Relaxed structures from a DFT study of these cases:
- a single W adatom on α-cristobalite SiO2(101) with 4.9 single silanols per nm²
- a 2-atom W cluster on α-cristobalite SiO2(101) with 4.9 single silanols per nm²
- a 3-atom W cluster on α-cristobalite SiO2(101) with 4.9 single silanols per nm²
- a 4-atom W cluster on α-cristobalite SiO2(101) with 4.9 single silanols per nm²
- a 5-atom W cluster on α-cristobalite SiO2(101) with 4.9 single silanols per nm²
- a 6-atom W cluster on α-cristobalite SiO2(101) with 4.9 single silanols per nm²

They can include metastable forms and reference structures, such as a clean host or a free molecule. Learned potentials proposed many of the starting structures, and made any amorphous part.

A slab (H16O64Si32W3), relaxed in r2SCAN+rVV10 with the first 40 atoms held:
115
Lattice="12.8567 0 0 -2.0524 12.6918 0 0 0 26.8" pbc="T T F"
H 7.08 2.814 2
H 3.353 5.987 2
H -0.375 9.16 2
H 8.755 12.333 2
H 1.73 0.184 2.474
H 10.859 3.357 2.474
H 7.132 6.53 2.474
H 3.405 9.703 2.474
O 5.86 1.102 3.332
O 2.133 4.275 3.332
O 11.262 7.448 3.332
O 7.535 10.621 3.332
Si 6.589 2.542 3.355
Si 2.862 5.715 3.355
Si -0.866 8.888 3.355
Si 8.264 12.061 3.355
Si 2.254 0.294 3.843
O 9.267 0.518 3.774
Si 11.383 3.467 3.843
O 5.539 3.691 3.774
Si 7.656 6.64 3.843
O 1.812 6.864 3.774
Si 3.929 9.813 3.843
O 10.941 10.037 3.774
O 0 2.816 3.898
O 9.129 5.989 3.898
O 5.402 9.162 3.898
O 1.675 12.335 3.898
Si 5.232 0.017 4.345
O 2.383 1.84 4.29
Si 1.505 3.19 4.345
O 11.512 5.013 4.29
Si 10.634 6.363 4.345
O 7.785 8.186 4.29
Si 6.907 9.536 4.345
O 4.058 11.359 4.29
O 7.806 2.578 4.414
O 4.078 5.75 4.414
O 0.351 8.923 4.414
O 9.48 12.096 4.414
Si 1.644 8.066 4.843
Si 10.786 11.24 4.849
Si 9.104 1.716 4.859
O 10.406 2.674 4.862
Si 5.378 4.892 4.855
O 6.678 5.852 4.864
O 2.957 9.009 4.868
O -0.774 12.198 4.862
O 5.254 0.676 5.811
O 1.541 3.84 5.818
O 10.658 6.994 5.831
O 6.907 10.148 5.84
O 1.366 7.501 6.328
O 8.926 1.131 6.355
O 5.194 4.336 6.36
O 10.645 10.658 6.35
O 0.106 2.151 7.21
Si 4.649 0.401 7.276
Si 0.886 3.566 7.262
O 9.239 5.326 7.272
Si 10.031 6.733 7.29
Si 6.295 9.931 7.314
O 1.9 11.628 7.262
O 5.518 8.505 7.356
O 3.578 1.555 7.639
O -0.138 4.762 7.617
O 9.031 7.951 7.658
O 5.29 11.126 7.687
Si 1.925 7.642 7.831
Si 9.434 1.323 7.886
Si 5.689 4.491 7.896
O 3.393 6.966 7.887
Si -1.671 10.883 7.863
O 10.916 0.714 8.086
O 7.169 3.898 8.098
O -0.202 10.27 8.107
O -1.586 12.445 8.239
O 9.552 2.892 8.252
O 5.78 6.057 8.328
Si 4.88 7.381 8.32
O 2.141 9.182 8.277
O 5.84 0.49 8.354
Si 12.454 1.11 8.351
O 2.053 3.577 8.38
Si 8.712 4.262 8.388
O 11.202 6.763 8.404
O 7.512 9.943 8.384
Si 1.353 10.599 8.395
Si 8.86 9.141 8.73
Si 3.361 2.706 8.762
O 4.648 3.683 8.829
Si -0.352 5.878 8.77
O 0.932 6.864 8.837
O 10.147 10.092 8.822
Si 5.054 12.28 8.82
O 8.417 0.539 8.865
O -0.197 1.796 9.813
O 8.885 4.909 9.863
O 4.866 7.965 9.873
O 1.581 11.242 9.864
H 4.198 8.627 10.108
H 0.688 1.713 10.193
O 2.987 2.048 10.2
O -0.693 5.181 10.195
O 8.555 8.512 10.227
H 2.501 11.306 10.174
O 4.579 11.64 10.22
H 9.754 4.844 10.275
H -0.291 4.329 10.394
H 3.51 1.308 10.522
H 9.173 7.914 10.659
H 5.161 11.022 10.768
W 6.551 8.565 11.275
W 6.118 9.865 13.01
W 6.557 7.666 13.408

A slab (H16O64Si32W3), relaxed in r2SCAN+rVV10 with the first 40 atoms held:
115
Lattice="12.8567 0 0 -2.0524 12.6918 0 0 0 26.8" pbc="T T F"
H 7.08 2.814 2
H 3.353 5.987 2
H -0.375 9.16 2
H 8.755 12.333 2
H 1.73 0.184 2.474
H 10.859 3.357 2.474
H 7.132 6.53 2.474
H 3.405 9.703 2.474
O 5.86 1.102 3.332
O 2.133 4.275 3.332
O 11.262 7.448 3.332
O 7.535 10.621 3.332
Si 6.589 2.542 3.355
Si 2.862 5.715 3.355
Si -0.866 8.888 3.355
Si 8.264 12.061 3.355
Si 2.254 0.294 3.843
O 9.267 0.518 3.774
Si 11.383 3.467 3.843
O 5.539 3.691 3.774
Si 7.656 6.64 3.843
O 1.812 6.864 3.774
Si 3.929 9.813 3.843
O 10.941 10.037 3.774
O 0 2.816 3.898
O 9.129 5.989 3.898
O 5.402 9.162 3.898
O 1.675 12.335 3.898
Si 5.232 0.017 4.345
O 2.383 1.84 4.29
Si 1.505 3.19 4.345
O 11.512 5.013 4.29
Si 10.634 6.363 4.345
O 7.785 8.186 4.29
Si 6.907 9.536 4.345
O 4.058 11.359 4.29
O 7.806 2.578 4.414
O 4.078 5.75 4.414
O 0.351 8.923 4.414
O 9.48 12.096 4.414
Si 9.103 1.717 4.849
Si 5.38 4.892 4.845
Si 10.78 11.237 4.85
O 10.407 2.673 4.867
O 6.682 5.846 4.865
Si 1.649 8.065 4.853
O 2.951 9.02 4.862
O -0.777 12.199 4.863
O 5.244 0.66 5.828
O 1.517 3.81 5.84
O 10.635 7.023 5.818
O 6.962 10.19 5.816
O 8.889 1.14 6.343
O 5.214 4.276 6.333
O 1.45 7.481 6.346
O 10.601 10.649 6.34
O 5.425 8.618 7.223
Si 4.622 0.422 7.294
O 0.05 2.207 7.32
Si 0.86 3.605 7.296
O 9.285 5.37 7.314
Si 10.018 6.82 7.291
Si 6.294 9.978 7.266
O 1.777 11.709 7.297
O 3.612 1.647 7.645
O -0.117 4.836 7.643
O 5.317 11.227 7.572
O 8.98 7.991 7.657
Si 5.756 4.597 7.825
Si 9.41 1.327 7.862
Si 1.994 7.693 7.861
Si -1.755 10.863 7.865
O 10.867 0.657 8.044
O 3.458 7.047 8.031
O 7.201 3.916 8.071
O 5.881 6.173 8.054
O -0.285 10.24 8.084
O 9.585 2.899 8.217
O 2.118 9.262 8.217
O -1.629 12.439 8.218
Si 4.988 7.501 8.315
O 5.794 0.47 8.403
Si 12.392 1.082 8.359
O 2.035 3.586 8.418
Si 8.747 4.264 8.352
O 11.219 6.858 8.367
O 7.443 9.958 8.4
Si 1.253 10.617 8.387
Si 3.409 2.815 8.727
O 4.658 3.868 8.806
Si -0.34 5.99 8.765
Si 8.776 9.128 8.814
O 10.046 10.132 8.832
Si 5.058 12.29 8.763
O 8.371 0.612 8.869
O 0.966 6.931 8.854
O -0.273 1.74 9.841
O 5.267 8.14 9.77
O 8.945 4.849 9.894
O 1.398 11.228 9.88
H 9.861 5.033 10.172
O -0.759 5.329 10.193
H 2.29 11.313 10.237
O 4.718 11.533 10.157
O 3.474 2.302 10.279
O 8.676 8.512 10.295
H 5.129 10.677 10.324
H 5.55 7.481 10.477
H 12.243 1.243 10.589
H -0.133 4.756 10.644
H 7.923 7.957 10.564
H 2.742 1.82 10.674
W 5.04 4.126 11.192
W 7.101 5.193 11.335
W 5.22 5.999 12.434

A slab (H16O64Si32W3), relaxed in r2SCAN+rVV10 with the first 40 atoms held:
115
Lattice="12.8567 0 0 -2.0524 12.6918 0 0 0 26.8" pbc="T T F"
H 7.08 2.814 2
H 3.353 5.987 2
H -0.375 9.16 2
H 8.755 12.333 2
H 1.73 0.184 2.474
H 10.859 3.357 2.474
H 7.132 6.53 2.474
H 3.405 9.703 2.474
O 5.86 1.102 3.332
O 2.133 4.275 3.332
O 11.262 7.448 3.332
O 7.535 10.621 3.332
Si 6.589 2.542 3.355
Si 2.862 5.715 3.355
Si -0.866 8.888 3.355
Si 8.264 12.061 3.355
Si 2.254 0.294 3.843
O 9.267 0.518 3.774
Si 11.383 3.467 3.843
O 5.539 3.691 3.774
Si 7.656 6.64 3.843
O 1.812 6.864 3.774
Si 3.929 9.813 3.843
O 10.941 10.037 3.774
O 0 2.816 3.898
O 9.129 5.989 3.898
O 5.402 9.162 3.898
O 1.675 12.335 3.898
Si 5.232 0.017 4.345
O 2.383 1.84 4.29
Si 1.505 3.19 4.345
O 11.512 5.013 4.29
Si 10.634 6.363 4.345
O 7.785 8.186 4.29
Si 6.907 9.536 4.345
O 4.058 11.359 4.29
O 7.806 2.578 4.414
O 4.078 5.75 4.414
O 0.351 8.923 4.414
O 9.48 12.096 4.414
Si 10.782 11.24 4.845
Si 9.105 1.716 4.851
O 10.403 2.678 4.865
Si 5.38 4.892 4.859
O 6.682 5.848 4.862
Si 1.648 8.064 4.852
O 2.951 9.018 4.863
O -0.776 12.198 4.863
O 5.245 0.659 5.827
O 1.526 3.836 5.821
O 10.611 7.008 5.829
O 6.951 10.187 5.816
O 8.919 1.115 6.34
O 1.42 7.484 6.339
O 10.613 10.65 6.34
O 5.225 4.323 6.363
O 0.021 2.224 7.24
O 5.452 8.546 7.196
Si 6.249 9.947 7.245
Si 4.595 0.435 7.285
Si 0.843 3.618 7.261
O 9.196 5.375 7.321
Si 9.987 6.79 7.295
O 1.755 11.712 7.277
O 3.591 1.654 7.627
O -0.153 4.848 7.58
O 5.245 11.169 7.555
O 8.966 7.986 7.683
Si 9.399 1.311 7.874
Si 5.665 4.576 7.907
Si 1.948 7.69 7.858
Si -1.741 10.919 7.855
O 3.414 7.053 8.024
O 10.877 0.717 8.121
O -0.296 10.273 8.139
O 9.513 2.891 8.21
O 7.133 3.95 8.198
O 5.797 6.148 8.231
O 2.082 9.258 8.214
O -1.611 12.491 8.172
Si 4.933 7.513 8.348
O 5.766 0.452 8.402
Si 12.417 1.139 8.357
O 1.996 3.616 8.393
Si 8.692 4.256 8.375
O 11.17 6.825 8.389
O 7.416 9.977 8.375
Si 1.258 10.634 8.389
Si -0.373 5.954 8.745
Si 8.773 9.198 8.734
Si 5.019 12.248 8.744
O 8.353 0.546 8.838
Si 3.338 2.79 8.757
O 4.595 3.8 8.834
O 0.913 6.925 8.845
O 10.027 10.2 8.818
O -0.225 1.759 9.842
O 5.119 8.291 9.752
O 9.045 4.824 9.898
O 1.479 11.252 9.873
O -0.776 5.229 10.146
O 4.687 11.472 10.131
H 0.677 1.733 10.185
O 2.977 2.114 10.192
H 9.972 4.736 10.185
O 8.607 8.519 10.231
H 4.993 10.558 10.221
H 2.384 11.22 10.213
H 3.543 1.415 10.531
H -0.207 4.543 10.505
H 5.531 7.756 10.514
H 8.979 8.949 11.012
W 8.084 6.48 11.054
W 6.218 6.101 12.257
W 8.295 6.476 13.268

A slab (H16O64Si32W3), relaxed in r2SCAN+rVV10 with the first 40 atoms held:
115
Lattice="12.8567 0 0 -2.0524 12.6918 0 0 0 26.8" pbc="T T F"
H 7.08 2.814 2
H 3.353 5.987 2
H -0.375 9.16 2
H 8.755 12.333 2
H 1.73 0.184 2.474
H 10.859 3.357 2.474
H 7.132 6.53 2.474
H 3.405 9.703 2.474
O 5.86 1.102 3.332
O 2.133 4.275 3.332
O 11.262 7.448 3.332
O 7.535 10.621 3.332
Si 6.589 2.542 3.355
Si 2.862 5.715 3.355
Si -0.866 8.888 3.355
Si 8.264 12.061 3.355
Si 2.254 0.294 3.843
O 9.267 0.518 3.774
Si 11.383 3.467 3.843
O 5.539 3.691 3.774
Si 7.656 6.64 3.843
O 1.812 6.864 3.774
Si 3.929 9.813 3.843
O 10.941 10.037 3.774
O 0 2.816 3.898
O 9.129 5.989 3.898
O 5.402 9.162 3.898
O 1.675 12.335 3.898
Si 5.232 0.017 4.345
O 2.383 1.84 4.29
Si 1.505 3.19 4.345
O 11.512 5.013 4.29
Si 10.634 6.363 4.345
O 7.785 8.186 4.29
Si 6.907 9.536 4.345
O 4.058 11.359 4.29
O 7.806 2.578 4.414
O 4.078 5.75 4.414
O 0.351 8.923 4.414
O 9.48 12.096 4.414
Si 1.644 8.066 4.847
Si 10.779 11.24 4.846
Si 9.106 1.718 4.862
O 10.409 2.675 4.861
Si 5.378 4.892 4.855
O 6.679 5.851 4.865
O 2.956 9.01 4.869
O -0.771 12.189 4.867
O 5.272 0.649 5.824
O 1.559 3.83 5.822
O 10.696 7.012 5.818
O 6.882 10.141 5.844
O 1.375 7.506 6.337
O 10.565 10.662 6.34
O 8.942 1.166 6.372
O 5.197 4.333 6.361
O 0.218 2.058 7.207
O 9.31 5.258 7.177
Si 4.707 0.371 7.307
Si 0.939 3.505 7.27
Si 10.08 6.675 7.261
O 1.954 11.6 7.309
Si 6.35 9.939 7.353
O 5.576 8.514 7.462
O -0.127 4.658 7.645
O 3.616 1.514 7.66
O 9.023 7.832 7.656
O 3.439 6.963 7.838
Si 1.956 7.605 7.838
Si -1.677 10.814 7.828
O 5.365 11.13 7.779
Si 9.474 1.343 7.9
Si 5.715 4.474 7.89
O -0.195 10.191 7.888
O 10.956 0.723 8.062
O 7.209 3.897 8.055
O 9.604 2.907 8.306
Si 8.749 4.269 8.34
O 2.118 9.138 8.345
O 7.652 9.953 8.326
O -1.588 12.353 8.294
O 5.896 0.484 8.379
Si 12.502 1.055 8.354
O 2.11 3.549 8.383
O 5.798 6.028 8.358
O 11.247 6.699 8.376
Si 4.905 7.363 8.368
Si 1.313 10.545 8.351
Si 8.913 9.04 8.708
Si 3.412 2.671 8.774
O 4.705 3.643 8.835
Si -0.317 5.807 8.768
O 0.98 6.776 8.826
O 10.229 9.951 8.821
O 8.463 0.59 8.891
Si 5.115 12.306 8.909
O -0.15 1.774 9.803
O 8.911 5.05 9.768
O 1.368 11.243 9.817
O 4.748 7.952 9.898
H 0.729 1.685 10.195
O 3.048 2.02 10.218
H 9.759 4.931 10.214
O -0.669 5.133 10.204
H 8.628 7.382 10.245
O 8.674 8.351 10.21
O 4.776 11.694 10.336
H -0.353 4.235 10.357
H 3.564 1.26 10.508
H 1.627 10.719 10.577
H 5.075 7.535 10.759
W 5.288 9.846 10.921
W 7.473 9.621 11.628
H 7.795 11.218 12.215
W 5.741 8.935 12.983

A slab (H16O64Si32W3), relaxed in PBEsol with the first 40 atoms held:
115
Lattice="12.8567 0 0 -2.0524 12.6918 0 0 0 26.8" pbc="T T F"
H 7.08 2.814 2
H 3.353 5.987 2
H -0.375 9.16 2
H 8.755 12.333 2
H 1.73 0.184 2.474
H 10.859 3.357 2.474
H 7.132 6.53 2.474
H 3.405 9.703 2.474
O 5.86 1.102 3.332
O 2.133 4.275 3.332
O 11.262 7.448 3.332
O 7.535 10.621 3.332
Si 6.589 2.542 3.355
Si 2.862 5.715 3.355
Si -0.866 8.888 3.355
Si 8.264 12.061 3.355
Si 2.254 0.294 3.843
O 9.267 0.518 3.774
Si 11.383 3.467 3.843
O 5.539 3.691 3.774
Si 7.656 6.64 3.843
O 1.812 6.864 3.774
Si 3.929 9.813 3.843
O 10.941 10.037 3.774
O 0 2.816 3.898
O 9.129 5.989 3.898
O 5.402 9.162 3.898
O 1.675 12.335 3.898
Si 5.232 0.017 4.345
O 2.383 1.84 4.29
Si 1.505 3.19 4.345
O 11.512 5.013 4.29
Si 10.634 6.363 4.345
O 7.785 8.186 4.29
Si 6.907 9.536 4.345
O 4.058 11.359 4.29
O 7.806 2.578 4.414
O 4.078 5.75 4.414
O 0.351 8.923 4.414
O 9.48 12.096 4.414
Si 9.104 1.717 4.862
O 10.414 2.673 4.883
Si 5.384 4.89 4.857
O 6.688 5.848 4.88
Si 1.651 8.062 4.869
O 2.956 9.021 4.878
Si 10.784 11.236 4.865
O -0.771 12.202 4.879
O 5.233 0.655 5.842
O 10.629 7.027 5.823
O 6.968 10.181 5.827
O 1.521 3.801 5.854
O 5.232 4.264 6.35
O 8.88 1.154 6.369
O 1.449 7.482 6.372
O 10.617 10.667 6.373
Si 4.619 0.433 7.322
Si 0.86 3.612 7.316
Si 10.02 6.849 7.309
O 5.369 8.664 7.265
Si 6.286 9.996 7.282
O 1.757 11.724 7.346
O 0.033 2.221 7.361
O 9.3 5.387 7.368
O -0.12 4.854 7.648
O 5.329 11.277 7.556
O 3.618 1.674 7.682
O 8.973 8.023 7.664
Si 5.774 4.634 7.842
Si 9.402 1.341 7.896
Si 1.986 7.696 7.9
Si -1.761 10.887 7.915
O 5.899 6.221 8.004
O 10.856 0.651 8.081
O 7.212 3.927 8.121
O 3.451 7.046 8.091
O -0.295 10.256 8.178
O 9.598 2.912 8.268
O 2.111 9.269 8.258
O -1.625 12.465 8.286
O 5.793 0.494 8.439
Si 12.375 1.103 8.415
Si 8.762 4.285 8.416
O 11.237 6.925 8.375
Si 4.984 7.523 8.363
O 7.423 9.979 8.435
O 2.027 3.603 8.459
Si 1.254 10.632 8.457
Si 3.42 2.851 8.763
O 4.659 3.925 8.834
Si -0.358 6.002 8.781
Si 5.057 12.298 8.785
O 8.366 0.634 8.926
O 0.962 6.927 8.91
Si 8.761 9.14 8.851
O 10.024 10.165 8.881
O 5.292 8.093 9.846
O 12.542 1.776 9.902
O 9.004 4.848 9.974
O 1.453 11.229 9.957
H 9.95 5.037 10.214
O -0.851 5.309 10.187
O 4.7 11.503 10.165
O 3.521 2.376 10.338
O 8.657 8.513 10.332
H 5.111 10.628 10.299
H 2.38 11.306 10.26
H 5.797 7.394 10.442
H -0.321 4.571 10.534
H 7.923 7.873 10.549
H 12.21 1.248 10.646
H 2.787 1.908 10.769
W 5.057 4.202 11.184
W 7.107 5.381 11.178
W 5.236 6.018 12.42

A slab (H16O64Si32W3), relaxed in rev-vdW-DF2 with the first 40 atoms held:
115
Lattice="12.8567 0 0 -2.0524 12.6918 0 0 0 26.8" pbc="T T F"
H 7.08 2.814 2
H 3.353 5.987 2
H -0.375 9.16 2
H 8.755 12.333 2
H 1.73 0.184 2.474
H 10.859 3.357 2.474
H 7.132 6.53 2.474
H 3.405 9.703 2.474
O 5.86 1.102 3.332
O 2.133 4.275 3.332
O 11.262 7.448 3.332
O 7.535 10.621 3.332
Si 6.589 2.542 3.355
Si 2.862 5.715 3.355
Si -0.866 8.888 3.355
Si 8.264 12.061 3.355
Si 2.254 0.294 3.843
O 9.267 0.518 3.774
Si 11.383 3.467 3.843
O 5.539 3.691 3.774
Si 7.656 6.64 3.843
O 1.812 6.864 3.774
Si 3.929 9.813 3.843
O 10.941 10.037 3.774
O 0 2.816 3.898
O 9.129 5.989 3.898
O 5.402 9.162 3.898
O 1.675 12.335 3.898
Si 5.232 0.017 4.345
O 2.383 1.84 4.29
Si 1.505 3.19 4.345
O 11.512 5.013 4.29
Si 10.634 6.363 4.345
O 7.785 8.186 4.29
Si 6.907 9.536 4.345
O 4.058 11.359 4.29
O 7.806 2.578 4.414
O 4.078 5.75 4.414
O 0.351 8.923 4.414
O 9.48 12.096 4.414
Si 9.104 1.714 4.868
O 10.415 2.673 4.893
Si 5.382 4.887 4.863
O 6.689 5.848 4.891
Si 1.65 8.061 4.873
O 2.959 9.021 4.888
Si 10.782 11.234 4.869
O -0.769 12.2 4.89
O 5.241 0.667 5.84
O 1.524 3.819 5.849
O 10.632 7.029 5.828
O 6.962 10.19 5.83
O 8.88 1.129 6.369
O 5.215 4.249 6.353
O 1.437 7.47 6.373
O 10.594 10.642 6.368
Si 4.619 0.427 7.318
O 0.057 2.197 7.338
Si 0.858 3.611 7.31
O 9.286 5.365 7.349
Si 10.012 6.83 7.312
O 5.413 8.615 7.262
Si 6.289 9.983 7.29
O 1.789 11.694 7.33
O -0.145 4.836 7.65
O 5.297 11.237 7.588
O 3.586 1.647 7.673
O 8.957 8.002 7.676
Si 9.424 1.312 7.893
Si 5.77 4.575 7.852
Si 1.999 7.669 7.897
Si -1.742 10.851 7.9
O 10.882 0.616 8.064
O 7.215 3.874 8.12
O 5.92 6.161 8.066
O 3.465 6.996 8.052
O -0.273 10.199 8.112
O 9.628 2.888 8.256
O 2.151 9.242 8.268
O -1.585 12.434 8.263
O 5.795 0.504 8.438
Si 12.407 1.071 8.393
Si 8.766 4.251 8.403
O 11.22 6.896 8.396
Si 4.996 7.476 8.354
O 7.433 9.982 8.443
Si 1.268 10.598 8.433
O 2.028 3.615 8.454
Si 3.401 2.821 8.771
Si -0.358 5.985 8.795
Si 5.05 12.295 8.8
O 8.385 0.605 8.925
O 4.668 3.864 8.855
O 0.971 6.907 8.91
Si 8.768 9.132 8.859
O 10.05 10.139 8.887
O 5.26 8.073 9.842
O -0.275 1.745 9.886
O 1.398 11.212 9.939
O 8.975 4.827 9.961
H 9.911 4.993 10.235
O -0.815 5.298 10.217
O 4.686 11.529 10.199
O 3.449 2.305 10.336
O 8.666 8.509 10.348
H 2.301 11.299 10.297
H 5.109 10.668 10.372
H 5.669 7.395 10.487
H 12.243 1.23 10.636
H -0.238 4.62 10.607
H 7.936 7.884 10.579
H 2.691 1.835 10.723
W 5.029 4.138 11.318
W 7.089 5.289 11.342
W 5.225 5.951 12.593

A slab (H16O64Si32W3), relaxed in PBEsol with the first 40 atoms held:
115
Lattice="12.8567 0 0 -2.0524 12.6918 0 0 0 26.8" pbc="T T F"
H 7.08 2.814 2
H 3.353 5.987 2
H -0.375 9.16 2
H 8.755 12.333 2
H 1.73 0.184 2.474
H 10.859 3.357 2.474
H 7.132 6.53 2.474
H 3.405 9.703 2.474
O 5.86 1.102 3.332
O 2.133 4.275 3.332
O 11.262 7.448 3.332
O 7.535 10.621 3.332
Si 6.589 2.542 3.355
Si 2.862 5.715 3.355
Si -0.866 8.888 3.355
Si 8.264 12.061 3.355
Si 2.254 0.294 3.843
O 9.267 0.518 3.774
Si 11.383 3.467 3.843
O 5.539 3.691 3.774
Si 7.656 6.64 3.843
O 1.812 6.864 3.774
Si 3.929 9.813 3.843
O 10.941 10.037 3.774
O 0 2.816 3.898
O 9.129 5.989 3.898
O 5.402 9.162 3.898
O 1.675 12.335 3.898
Si 5.232 0.017 4.345
O 2.383 1.84 4.29
Si 1.505 3.19 4.345
O 11.512 5.013 4.29
Si 10.634 6.363 4.345
O 7.785 8.186 4.29
Si 6.907 9.536 4.345
O 4.058 11.359 4.29
O 7.806 2.578 4.414
O 4.078 5.75 4.414
O 0.351 8.923 4.414
O 9.48 12.096 4.414
Si 9.107 1.715 4.867
O 10.409 2.679 4.881
Si 5.381 4.89 4.877
O 6.689 5.848 4.878
Si 1.649 8.062 4.87
O 2.958 9.018 4.88
Si 10.787 11.241 4.861
O -0.768 12.201 4.879
O 5.248 0.66 5.833
O 1.54 3.846 5.822
O 10.601 7.002 5.841
O 6.948 10.17 5.832
O 8.928 1.125 6.372
O 5.225 4.341 6.401
O 1.408 7.504 6.376
O 10.626 10.685 6.379
O -0.022 2.242 7.217
Si 0.822 3.631 7.249
O 5.412 8.548 7.241
Si 4.579 0.431 7.287
Si 9.956 6.811 7.309
Si 6.226 9.948 7.262
O 1.741 11.698 7.279
O 9.137 5.405 7.36
O -0.183 4.869 7.536
O 5.223 11.191 7.534
O 3.556 1.651 7.606
O 8.954 8.038 7.675
Si 9.367 1.338 7.926
Si 1.898 7.697 7.921
Si -1.764 10.976 7.912
Si 5.622 4.592 7.97
O 3.369 7.068 8.116
O 10.852 0.771 8.234
O -1.633 12.551 8.249
O 9.465 2.923 8.264
O 7.092 3.976 8.31
O 5.745 6.163 8.322
O 2.022 9.263 8.315
O -0.324 10.336 8.259
O 5.74 0.47 8.424
Si 12.399 1.212 8.406
O 1.961 3.634 8.403
O 11.137 6.848 8.418
Si 4.892 7.546 8.433
O 7.381 10.005 8.412
Si 8.656 4.301 8.454
Si 1.247 10.677 8.457
Si -0.426 5.926 8.747
Si 3.29 2.766 8.762
Si 8.751 9.227 8.758
Si 4.987 12.239 8.756
O 8.321 0.546 8.884
O 4.546 3.784 8.882
O 0.861 6.901 8.901
O 9.987 10.257 8.865
O 5.095 8.347 9.83
O -0.171 1.925 9.853
O 1.548 11.364 9.909
O 9.083 4.875 9.966
H 0.772 1.889 10.137
O 11.971 5.099 10.094
O 4.61 11.417 10.117
O 2.878 2.027 10.166
H -0.483 4.218 10.238
H 10.064 4.869 10.151
O 8.6 8.509 10.243
H 4.894 10.474 10.165
H 2.493 11.328 10.184
H 3.284 1.159 10.351
H 5.556 7.794 10.593
W 8.076 6.511 11.089
H 8.876 8.944 11.079
W 6.183 6.2 12.276
W 8.232 6.652 13.315

A slab (H16O64Si32W3), relaxed in rev-vdW-DF2 with the first 40 atoms held:
115
Lattice="12.8567 0 0 -2.0524 12.6918 0 0 0 26.8" pbc="T T F"
H 7.08 2.814 2
H 3.353 5.987 2
H -0.375 9.16 2
H 8.755 12.333 2
H 1.73 0.184 2.474
H 10.859 3.357 2.474
H 7.132 6.53 2.474
H 3.405 9.703 2.474
O 5.86 1.102 3.332
O 2.133 4.275 3.332
O 11.262 7.448 3.332
O 7.535 10.621 3.332
Si 6.589 2.542 3.355
Si 2.862 5.715 3.355
Si -0.866 8.888 3.355
Si 8.264 12.061 3.355
Si 2.254 0.294 3.843
O 9.267 0.518 3.774
Si 11.383 3.467 3.843
O 5.539 3.691 3.774
Si 7.656 6.64 3.843
O 1.812 6.864 3.774
Si 3.929 9.813 3.843
O 10.941 10.037 3.774
O 0 2.816 3.898
O 9.129 5.989 3.898
O 5.402 9.162 3.898
O 1.675 12.335 3.898
Si 5.232 0.017 4.345
O 2.383 1.84 4.29
Si 1.505 3.19 4.345
O 11.512 5.013 4.29
Si 10.634 6.363 4.345
O 7.785 8.186 4.29
Si 6.907 9.536 4.345
O 4.058 11.359 4.29
O 7.806 2.578 4.414
O 4.078 5.75 4.414
O 0.351 8.923 4.414
O 9.48 12.096 4.414
Si 9.105 1.712 4.871
O 10.412 2.678 4.892
Si 5.381 4.889 4.879
O 6.691 5.849 4.889
Si 1.648 8.059 4.872
O 2.959 9.018 4.891
Si 10.784 11.236 4.865
O -0.767 12.198 4.89
O 5.247 0.664 5.838
O 1.531 3.845 5.83
O 10.611 7.016 5.839
O 6.951 10.187 5.83
O 8.91 1.105 6.369
O 5.215 4.315 6.394
O 1.402 7.475 6.369
O 10.604 10.643 6.369
O 5.451 8.528 7.228
Si 4.587 0.431 7.301
O 0.021 2.208 7.252
Si 0.835 3.618 7.273
O 9.192 5.364 7.338
Si 9.976 6.795 7.31
Si 6.241 9.945 7.266
O 1.76 11.689 7.294
O 3.558 1.645 7.636
O -0.185 4.843 7.587
O 5.219 11.17 7.568
O 8.936 7.992 7.692
Si 9.404 1.296 7.913
Si 1.947 7.665 7.897
Si -1.735 10.905 7.894
Si 5.666 4.556 7.951
O 3.415 7.002 8.047
O 10.885 0.68 8.159
O 7.138 3.91 8.239
O -0.289 10.233 8.174
O -1.577 12.483 8.225
O 9.545 2.883 8.256
O 5.821 6.132 8.303
O 2.108 9.237 8.272
O 5.756 0.472 8.437
Si 12.427 1.131 8.397
O 1.985 3.638 8.425
Si 8.701 4.248 8.419
O 11.159 6.853 8.42
Si 4.931 7.498 8.397
O 7.403 9.998 8.416
Si 1.269 10.618 8.432
Si 3.317 2.776 8.79
Si -0.398 5.942 8.774
Si 8.76 9.194 8.773
Si 5.003 12.241 8.781
O 8.353 0.534 8.892
O 4.593 3.776 8.891
O 0.909 6.899 8.902
O 10.027 10.193 8.873
O 5.09 8.29 9.809
O -0.213 1.782 9.884
O 9.055 4.835 9.946
O 1.487 11.261 9.92
H 0.704 1.748 10.224
O 2.925 2.075 10.222
H 10.013 4.806 10.195
O 12.015 5.188 10.167
H 4.95 10.52 10.247
O 4.647 11.449 10.168
O 8.589 8.485 10.268
H 2.403 11.224 10.261
H 3.442 1.306 10.515
H -0.334 4.409 10.457
H 5.475 7.743 10.593
H 8.923 8.938 11.067
W 8.013 6.45 11.156
W 6.105 6.08 12.333
W 8.17 6.507 13.393
